Relaxed structures: I4/mmm In(110) on Cmc21 Ca3Ti2O7(100)

5 cells of In(110) on 2 of Ca3Ti2O7(100), with [1-1-3] along [011]; the film is strained by +3.5% and +2.7% in the plane and −4.9% along its normal. The learned potential PET-MAD placed the film on the substrate, for up to three pairs of terminations. DFT then relaxed up to 6 Å on each side of the interface, with the rest of the substrate held and the rest of the film rigid, and the same atoms of each slab alone.

The interface (Ca24In25O56Ti16), relaxed in r2SCAN+rVV10:
121
Lattice="5.3996 5.4357 0 -5.3996 5.4357 0 0 0 43.2" pbc="T T F"
O 1.698 2.784 7.093
O -1.695 5.501 7.094
O 3.705 5.501 7.094
O 1.698 8.219 7.093
Ca -1.449 3.181 7.305
Ca -3.943 5.895 7.305
Ca 1.457 5.895 7.305
Ca -1.449 8.617 7.305
O -0.248 1.801 8.716
O 0.252 4.52 8.717
O -0.248 7.237 8.716
O 0.252 9.956 8.717
Ti 1.35 2.978 8.948
Ti -1.346 5.697 8.949
Ti 4.054 5.697 8.949
Ti 1.35 8.413 8.948
O -2.944 6.73 9.25
O 2.455 6.73 9.25
O -2.453 4.013 9.251
O 2.946 4.013 9.251
Ca -1.359 2.73 10.912
O 0.969 3.008 10.898
Ca -4.036 5.445 10.912
Ca 1.363 5.445 10.912
O -0.968 5.726 10.897
O 4.432 5.726 10.897
Ca -1.359 8.165 10.912
O 0.969 8.444 10.898
O -2.491 4.061 12.521
O 2.909 4.061 12.521
O -2.909 6.779 12.521
O 2.491 6.779 12.521
Ti 1.348 2.946 12.816
Ti -1.348 5.663 12.816
Ti 4.052 5.664 12.816
Ti 1.348 8.381 12.816
O -0.211 1.768 13.054
O 0.211 4.486 13.054
O -0.211 7.203 13.054
O 0.211 9.921 13.054
Ca -1.393 3.125 14.528
Ca -4.006 5.843 14.528
Ca 1.393 5.843 14.528
Ca -1.393 8.561 14.528
O 1.687 2.821 14.722
O -1.687 5.539 14.722
O 3.713 5.539 14.722
O 1.687 8.257 14.722
O -1.013 2.821 16.755
O -4.387 5.539 16.755
O 1.013 5.539 16.755
O -1.013 8.257 16.755
Ca 1.306 3.125 16.949
Ca -1.306 5.843 16.949
Ca 4.093 5.843 16.949
Ca 1.306 8.561 16.949
O -2.489 4.486 18.424
O 2.911 4.486 18.424
O -2.911 7.203 18.424
O 2.489 7.203 18.424
Ti -1.352 2.946 18.661
Ti -4.048 5.664 18.661
Ti 1.352 5.664 18.661
Ti -1.352 8.381 18.661
O -0.209 1.343 18.956
O 0.209 4.061 18.956
O -0.209 6.779 18.956
O 0.209 9.497 18.956
Ca 1.323 2.709 20.584
O -1.735 3.001 20.591
Ca -1.337 5.432 20.582
Ca 4.075 5.432 20.574
O -3.66 5.722 20.568
O 1.735 5.729 20.593
Ca 1.337 8.162 20.581
O -1.743 8.442 20.586
O -0.252 1.306 22.203
O 0.234 4.019 22.24
O -0.246 6.737 22.228
O 0.228 9.455 22.205
Ti -1.342 2.945 22.512
Ti -4.052 5.693 22.53
Ti 1.368 5.678 22.518
Ti -1.342 8.391 22.493
O -2.46 4.497 22.766
O 2.943 4.515 22.764
O -2.942 7.239 22.76
O 2.446 7.233 22.797
Ca -1.293 5.848 24.201
Ca 4.142 5.825 24.239
Ca 1.31 8.67 24.237
Ca 1.303 3.139 24.268
O -4.414 5.526 24.332
O -0.972 2.772 24.411
O 0.984 5.487 24.401
O -1.001 8.256 24.4
In 1.286 6.193 26.599
In -1.562 2.69 26.653
In -1.108 8.118 26.698
In -2.726 5.449 27.364
In 1.303 3.364 27.728
In 4.946 5.434 27.905
In 1.251 8.766 29.603
In -0.868 4.312 29.742
In 2.363 5.583 29.72
In -2.066 7.546 29.8
In -1.977 2.152 31.903
In 1.263 3.239 31.903
In -3.057 5.414 31.903
In 0.183 6.501 31.903
In -0.897 9.762 31.903
In 0.184 1.06 34.123
In -0.896 4.321 34.123
In 2.344 5.408 34.123
In -1.976 7.583 34.123
In 1.264 8.67 34.123
In -1.976 2.151 36.343
In 1.264 3.238 36.343
In -3.056 5.412 36.343
In 0.184 6.499 36.343
In -0.896 9.761 36.343

The strained slab of I4/mmm In(110) alone (In25), relaxed in r2SCAN+rVV10:
25
Lattice="5.3996 5.4357 0 -5.3996 5.4357 0 0 0 22.4" pbc="T T F"
In -1.981 2.01 6.51
In 1.241 3.11 6.505
In -3.083 5.271 6.51
In 0.151 6.362 6.505
In -0.906 9.616 6.498
In 0.166 0.924 8.889
In -0.918 4.191 8.892
In 2.328 5.276 8.874
In -2.003 7.455 8.884
In 1.244 8.526 8.885
In 1.233 3.093 11.212
In -3.087 5.268 11.212
In 0.153 6.355 11.212
In 3.393 7.442 11.212
In -0.927 9.616 11.212
In 0.154 0.914 13.431
In -0.926 4.175 13.431
In 2.314 5.262 13.431
In -2.006 7.436 13.431
In 1.234 8.524 13.431
In 1.234 3.092 15.652
In -3.085 5.266 15.652
In 0.154 6.353 15.652
In 3.394 7.441 15.652
In -0.926 9.615 15.652
